Relaxed structures: P63/mmc Ti3Al(0001) on I-42m Cu2HgGeS4(103)

4 cells of Ti3Al(0001) on 2 of Cu2HgGeS4(103), with [11-20] along [010]; the film is strained by −1.9% and −4.3% in the plane and +1.7% along its normal. The learned potential PET-MAD placed the film on the substrate, for up to three pairs of terminations. DFT then relaxed up to 6 Å on each side of the interface, with the rest of the substrate held and the rest of the film rigid, and the same atoms of each slab alone.

The interface (20 Al, 32 Cu, 16 Ge, 16 Hg, 64 S and 60 Ti atoms), relaxed in r2SCAN+rVV10:
208
Lattice="5.4911 0 0 0 19.503 0 0 0 48" pbc="T T F"
S 1.585 3.902 7.049
S 4.331 13.653 7.049
S 4.498 9.646 7.512
S 1.752 19.398 7.512
Cu 0.022 5.197 7.653
Cu 2.767 14.948 7.653
Hg 0.233 1.672 7.977
Hg 2.978 11.423 7.977
S 3.835 6.193 8.48
S 1.089 15.944 8.48
Cu 3.157 8.402 8.67
Cu 0.411 18.153 8.67
Ge 2.715 4.262 8.918
Ge 5.46 14.013 8.918
S 3.929 2.421 9.486
S 1.184 12.173 9.486
Cu 2.578 0.461 9.553
Cu 5.324 10.213 9.553
S 1.457 8.605 10.079
S 4.202 18.357 10.079
Hg 0.034 6.502 10.463
Hg 2.779 16.253 10.463
S 1.512 4.478 10.834
S 4.257 14.23 10.834
Cu 5.467 2.802 11.154
Cu 2.721 12.554 11.154
S 1.246 0.903 11.386
S 3.992 10.655 11.386
Ge 2.74 8.861 11.911
Ge 5.486 18.612 11.911
S 3.981 7.057 12.439
S 1.236 16.808 12.439
Cu 2.746 5.142 12.64
Cu 0 14.893 12.64
S 4.255 3.458 12.988
S 1.51 13.21 12.988
Hg 2.746 1.425 13.375
Hg 0 11.177 13.375
S 1.51 9.144 13.762
S 4.255 18.896 13.762
Cu 0 7.461 14.11
Cu 2.746 17.212 14.11
S 1.236 5.546 14.311
S 3.981 15.297 14.311
Ge 0 3.745 14.845
Ge 2.746 13.496 14.845
S 1.236 1.944 15.378
S 3.981 11.695 15.378
Cu 0 0.028 15.579
Cu 2.746 9.78 15.579
S 4.255 8.096 15.927
S 1.51 17.848 15.927
Hg 2.746 6.064 16.314
Hg 0 15.815 16.314
S 4.255 4.031 16.701
S 1.51 13.782 16.701
Cu 2.746 2.348 17.049
Cu 0 12.099 17.049
S 3.981 0.432 17.25
S 1.236 10.184 17.25
Ge 0 8.383 17.784
Ge 2.746 18.134 17.784
S 1.236 6.582 18.318
S 3.981 16.333 18.318
Cu 0 4.667 18.519
Cu 2.746 14.418 18.519
S 1.51 2.983 18.867
S 4.255 12.735 18.867
Hg 0 0.95 19.254
Hg 2.746 10.702 19.254
S 4.255 8.669 19.64
S 1.51 18.421 19.64
Cu 2.746 6.986 19.988
Cu 0 16.737 19.988
S 3.981 5.071 20.19
S 1.236 14.822 20.19
Ge 2.746 3.269 20.723
Ge 0 13.021 20.723
S 3.981 1.468 21.257
S 1.236 11.22 21.257
Cu 0 9.305 21.458
Cu 2.746 19.056 21.458
S 1.51 7.621 21.806
S 4.255 17.373 21.806
Hg 0 5.588 22.193
Hg 2.746 15.34 22.193
S 1.51 3.556 22.58
S 4.255 13.307 22.58
Cu 0 1.872 22.928
Cu 2.746 11.624 22.928
S 3.981 9.709 23.129
S 1.236 19.46 23.129
Ge 2.746 7.908 23.663
Ge 0 17.659 23.663
S 3.981 6.106 24.196
S 1.236 15.858 24.196
Cu 0.066 13.898 24.343
Cu 2.698 4.197 24.456
S 4.265 2.532 24.724
S 1.458 12.131 24.67
Hg 2.644 0.693 25.21
Hg 5.328 10.225 25.28
S 4.126 18.033 25.42
S 1.54 8.252 25.517
Cu 0.253 6.308 25.773
Cu 2.796 16.285 25.818
S 3.953 14.356 25.924
S 1.406 4.469 26.292
Ge 2.453 12.792 26.599
Ge 5.326 2.936 26.717
Cu 3.247 9.059 26.843
S 0.958 0.878 27.106
Cu 5.397 18.343 27.246
S 4.367 7.196 27.366
S 3.862 11.119 27.392
Hg 0.387 14.034 27.553
S 1.367 16.629 27.575
Hg 4.174 3.547 28.983
Cu 1.493 0.663 29.291
Ge 4.56 7.86 29.4
Cu 3.554 10.139 29.428
Ge 1.751 17.716 29.416
S 4.242 17.974 29.501
S 1.29 9.606 29.707
S 1.426 2.964 29.817
S 4.082 14.635 29.767
S 2.477 6.222 29.874
S 1.27 12.948 29.858
Ti 4.115 16.348 31.401
Ti 0.008 18.682 31.417
Ti 2.782 4.084 31.487
Ti 2.696 8.822 31.529
Ti 5.336 8.882 31.541
Ti 1.319 11.311 31.512
Ti 2.696 13.776 31.52
Ti 2.757 18.705 31.49
Al 4.117 1.584 31.596
Ti 0.038 3.929 31.562
Ti 4.04 6.446 31.632
Ti 5.444 13.793 31.606
Ti 1.395 1.626 31.738
Al 1.232 6.441 31.729
Al 4.051 11.301 31.652
Al 1.377 16.252 31.679
Ti 2.766 15.383 33.846
Al 4.117 17.835 33.838
Ti 5.457 0.762 33.92
Ti 4.11 3.139 33.881
Al 1.373 3.21 33.929
Ti 2.69 5.634 33.925
Ti 5.445 5.599 33.914
Ti 1.32 8.024 33.883
Al 4.075 8.065 33.911
Ti 2.72 10.482 33.903
Ti 5.443 10.494 33.894
Al 1.351 12.944 33.878
Ti 4.09 12.869 33.916
Ti 5.477 15.4 33.873
Ti 1.369 17.833 33.883
Ti 2.773 0.748 33.951
Ti 1.355 1.64 36.245
Al 4.099 1.592 36.244
Ti 0.006 4.029 36.247
Ti 2.704 4.027 36.245
Al 1.353 6.468 36.244
Ti 4.1 6.516 36.245
Ti 2.751 8.905 36.247
Ti 5.45 8.903 36.245
Al 4.099 11.344 36.244
Ti 1.355 11.391 36.245
Ti 0.006 13.781 36.247
Ti 2.704 13.779 36.245
Al 1.353 16.22 36.244
Ti 4.1 16.267 36.245
Ti 2.751 18.656 36.247
Ti 5.45 18.655 36.245
Ti 2.736 0.761 38.615
Ti 5.462 0.761 38.616
Ti 4.099 3.15 38.61
Al 1.355 3.204 38.572
Ti 2.717 5.636 38.616
Ti 5.481 5.637 38.615
Ti 1.353 8.025 38.61
Al 4.1 8.08 38.572
Ti 2.736 10.513 38.615
Ti 5.462 10.512 38.616
Ti 4.099 12.901 38.61
Al 1.355 12.956 38.572
Ti 2.717 15.388 38.616
Ti 5.481 15.389 38.615
Ti 1.353 17.777 38.61
Al 4.1 17.832 38.572
Ti 1.351 1.687 40.898
Ti 0.039 4 40.887
Ti 2.664 4 40.893
Ti 4.096 6.562 40.898
Ti 2.784 8.876 40.887
Ti 5.409 8.876 40.893
Ti 1.351 11.438 40.898
Ti 0.039 13.751 40.887
Ti 2.664 13.751 40.893
Ti 4.096 16.314 40.898
Ti 2.784 18.627 40.887
Ti 5.409 18.627 40.893
Al 4.096 1.591 40.992
Al 1.35 6.467 40.992
Al 4.096 11.342 40.992
Al 1.35 16.218 40.992

The strained slab of P63/mmc Ti3Al(0001) alone (20 Al and 60 Ti atoms), relaxed in r2SCAN+rVV10:
80
Lattice="5.4911 0 0 0 19.503 0 0 0 23.04" pbc="T T F"
Al 4.114 1.577 6.773
Al 1.369 6.452 6.772
Al 4.115 11.328 6.773
Al 1.369 16.204 6.773
Ti 1.369 1.651 6.873
Ti 0.018 4.005 6.9
Ti 2.719 4.004 6.897
Ti 4.115 6.527 6.873
Ti 2.764 8.88 6.899
Ti 5.465 8.88 6.897
Ti 1.369 11.402 6.873
Ti 0.019 13.756 6.898
Ti 2.72 13.756 6.898
Ti 4.115 16.278 6.873
Ti 2.764 18.632 6.899
Ti 5.465 18.632 6.898
Ti 2.756 0.752 9.149
Ti 5.473 0.752 9.148
Ti 4.115 3.12 9.15
Ti 0.011 5.628 9.149
Ti 2.728 5.628 9.148
Ti 1.369 7.996 9.15
Ti 2.756 10.504 9.149
Ti 5.474 10.503 9.148
Ti 4.115 12.872 9.15
Ti 0.011 15.379 9.148
Ti 2.728 15.379 9.148
Ti 1.369 17.747 9.15
Al 1.369 3.191 9.185
Al 4.115 8.067 9.185
Al 1.369 12.942 9.185
Al 4.115 17.818 9.185
Ti 1.37 1.626 11.519
Al 4.114 1.579 11.519
Ti 0.021 4.016 11.521
Ti 2.72 4.014 11.52
Al 1.369 6.454 11.519
Ti 4.116 6.502 11.519
Ti 2.766 8.891 11.521
Ti 5.465 8.89 11.52
Al 4.114 11.33 11.519
Ti 1.37 11.378 11.519
Ti 0.021 13.767 11.521
Ti 2.72 13.765 11.52
Al 1.369 16.206 11.519
Ti 4.116 16.254 11.519
Ti 2.766 18.643 11.521
Ti 5.465 18.641 11.52
Al 1.37 3.191 13.846
Al 4.115 8.067 13.846
Al 1.37 12.942 13.846
Al 4.115 17.818 13.846
Ti 2.751 0.748 13.889
Ti 5.478 0.747 13.891
Ti 4.114 3.136 13.885
Ti 0.005 5.623 13.889
Ti 2.732 5.623 13.891
Ti 1.369 8.012 13.885
Ti 2.751 10.499 13.889
Ti 5.478 10.498 13.891
Ti 4.114 12.888 13.885
Ti 0.005 15.375 13.889
Ti 2.732 15.374 13.891
Ti 1.369 17.763 13.885
Ti 1.366 1.673 16.172
Ti 0.054 3.986 16.162
Ti 2.679 3.986 16.168
Ti 4.112 6.549 16.172
Ti 2.8 8.862 16.162
Ti 5.425 8.862 16.168
Ti 1.366 11.424 16.172
Ti 0.054 13.738 16.162
Ti 2.679 13.738 16.168
Ti 4.112 16.3 16.172
Ti 2.8 18.613 16.162
Ti 5.425 18.613 16.168
Al 4.111 1.577 16.266
Al 1.365 6.453 16.266
Al 4.111 11.329 16.266
Al 1.365 16.205 16.266

The interface (20 Al, 32 Cu, 16 Ge, 16 Hg, 64 S and 60 Ti atoms), relaxed in r2SCAN+rVV10:
208
Lattice="5.4911 0 0 0 19.503 0 0 0 48" pbc="T T F"
S 3.845 6.001 7.009
S 1.099 15.752 7.009
S 4.069 2.415 7.825
S 1.324 12.167 7.825
Ge 3.124 4.316 8.099
Ge 0.378 14.068 8.099
S 1.609 8.684 8.565
S 4.355 18.436 8.565
Hg 0.024 6.812 8.664
Hg 2.77 16.564 8.664
Cu 3.08 0.738 8.876
Cu 0.335 10.49 8.876
S 1.396 4.553 9.404
S 4.142 14.304 9.404
Cu 5.371 2.827 9.683
Cu 2.625 12.579 9.683
S 1.187 0.951 9.975
S 3.933 10.702 9.975
Ge 2.767 8.824 10.466
Ge 0.022 18.576 10.466
S 4.043 7.054 10.925
S 1.297 16.805 10.925
Cu 2.748 5.192 11.165
Cu 0.003 14.943 11.165
S 4.216 3.464 11.553
S 1.471 13.215 11.553
Hg 2.764 1.386 11.944
Hg 0.019 11.138 11.944
S 1.522 9.12 12.327
S 4.268 18.872 12.327
Cu 0 7.461 12.653
Cu 2.746 17.212 12.653
S 1.236 5.546 12.854
S 3.981 15.297 12.854
Ge 0 3.745 13.387
Ge 2.746 13.496 13.387
S 1.236 1.944 13.921
S 3.981 11.695 13.921
Cu 0 0.028 14.122
Cu 2.746 9.78 14.122
S 4.255 8.096 14.47
S 1.51 17.848 14.47
Hg 2.746 6.064 14.857
Hg 0 15.815 14.857
S 4.255 4.031 15.244
S 1.51 13.782 15.244
Cu 2.746 2.348 15.592
Cu 0 12.099 15.592
S 3.981 0.432 15.793
S 1.236 10.184 15.793
Ge 0 8.383 16.327
Ge 2.746 18.134 16.327
S 1.236 6.582 16.86
S 3.981 16.333 16.86
Cu 0 4.667 17.062
Cu 2.746 14.418 17.062
S 1.51 2.983 17.41
S 4.255 12.735 17.41
Hg 0 0.95 17.797
Hg 2.746 10.702 17.797
S 4.255 8.669 18.183
S 1.51 18.421 18.183
Cu 2.746 6.986 18.531
Cu 0 16.737 18.531
S 3.981 5.071 18.733
S 1.236 14.822 18.733
Ge 2.746 3.269 19.266
Ge 0 13.021 19.266
S 3.981 1.468 19.8
S 1.236 11.22 19.8
Cu 0 9.305 20.001
Cu 2.746 19.056 20.001
S 1.51 7.621 20.349
S 4.255 17.373 20.349
Hg 0 5.588 20.736
Hg 2.746 15.34 20.736
S 1.51 3.556 21.123
S 4.255 13.307 21.123
Cu 0 1.872 21.471
Cu 2.746 11.624 21.471
S 3.981 9.709 21.672
S 1.236 19.46 21.672
Ge 2.746 7.908 22.206
Ge 0 17.659 22.206
S 3.981 6.106 22.739
S 1.236 15.858 22.739
Cu 2.746 4.191 22.941
Cu 0 13.943 22.941
S 4.255 2.508 23.289
S 1.51 12.259 23.289
Hg 2.746 0.475 23.675
Hg 0 10.227 23.675
S 1.51 8.194 24.062
S 4.255 17.945 24.062
Cu 0 6.511 24.41
Cu 2.746 16.262 24.41
S 1.236 4.595 24.611
S 3.981 14.347 24.611
Ge 5.491 2.793 25.162
Ge 2.692 12.613 25.219
S 1.328 1.08 25.722
Cu 2.825 8.877 25.824
S 3.979 10.853 25.752
Cu 0.09 18.703 25.802
S 4.163 7.083 26.074
S 1.381 16.878 26.104
Hg 2.865 4.971 26.503
Hg 5.105 15.154 26.861
S 4.451 3.102 27.132
S 1.003 9.24 27.17
S 1.578 13.152 27.244
Cu 0.105 11.368 27.325
S 3.864 18.953 27.269
Cu 2.808 1.511 27.447
Ge 3.097 16.809 27.546
Ge 5.071 7.634 28.083
S 1.383 6.058 28.55
Cu 0.739 3.82 29.401
Hg 2.011 9.678 29.372
Cu 3.238 13.377 29.379
Hg 4.921 19.499 29.409
Cu 1.177 12.341 29.488
S 2.066 1.907 29.635
S 4.608 11.479 29.599
Cu 3.235 7.255 29.653
S 4.843 14.928 29.668
S 2.024 16.848 29.706
S 4.141 4.842 29.97
Ti 0.752 6.114 30.943
Ti 0.699 1.175 31.546
Al 4.724 8.387 31.548
Ti 3.267 10.875 31.549
Ti 4.799 13.35 31.547
Ti 0.643 15.776 31.485
Ti 3.444 15.777 31.472
Ti 3.421 1.186 31.556
Al 2.038 3.664 31.624
Ti 0.568 10.867 31.618
Ti 2.044 18.325 31.557
Al 2.034 13.317 31.665
Ti 4.852 3.585 31.779
Ti 1.995 8.461 31.806
Al 4.789 18.207 31.761
Ti 3.435 6.057 31.886
Al 2.041 0.318 33.915
Ti 4.787 0.297 33.898
Ti 3.347 2.792 33.908
Ti 1.937 5.155 33.896
Ti 0.555 7.564 33.875
Ti 4.74 9.986 33.893
Ti 0.675 12.51 33.922
Ti 3.419 12.493 33.893
Ti 2.038 14.883 33.9
Al 4.778 14.953 33.871
Ti 0.675 17.375 33.919
Ti 3.39 17.375 33.916
Ti 0.682 2.711 33.978
Al 4.744 5.167 34.011
Ti 3.364 7.666 34.048
Al 1.983 10.084 33.952
Ti 0.674 1.152 36.278
Ti 3.372 1.15 36.276
Al 2.021 3.591 36.276
Ti 4.769 3.638 36.276
Ti 0.627 6.026 36.276
Ti 3.419 6.027 36.278
Ti 2.023 8.514 36.276
Al 4.767 8.466 36.276
Ti 0.674 10.903 36.278
Ti 3.372 10.902 36.276
Al 2.021 13.342 36.276
Ti 4.769 13.39 36.276
Ti 0.627 15.777 36.276
Ti 3.419 15.779 36.278
Al 4.767 18.218 36.276
Ti 2.023 18.265 36.276
Al 2.023 0.327 38.603
Ti 4.767 0.272 38.641
Ti 0.658 2.76 38.646
Ti 3.385 2.759 38.647
Ti 2.022 5.148 38.641
Al 4.768 5.203 38.603
Ti 0.639 7.635 38.647
Ti 3.404 7.635 38.646
Ti 4.767 10.024 38.641
Al 2.023 10.079 38.603
Ti 0.658 12.511 38.646
Ti 3.385 12.51 38.647
Ti 2.022 14.9 38.641
Al 4.768 14.954 38.603
Ti 0.639 17.386 38.647
Ti 3.404 17.387 38.646
Ti 0.707 1.122 40.919
Ti 3.332 1.122 40.925
Ti 4.764 3.685 40.929
Ti 0.586 5.998 40.925
Ti 3.452 5.998 40.919
Ti 2.019 8.56 40.929
Ti 0.707 10.874 40.919
Ti 3.332 10.874 40.925
Ti 4.764 13.436 40.929
Ti 0.586 15.75 40.925
Ti 3.452 15.749 40.919
Ti 2.019 18.312 40.929
Al 2.018 3.589 41.023
Al 4.764 8.465 41.023
Al 2.018 13.341 41.023
Al 4.764 18.216 41.023
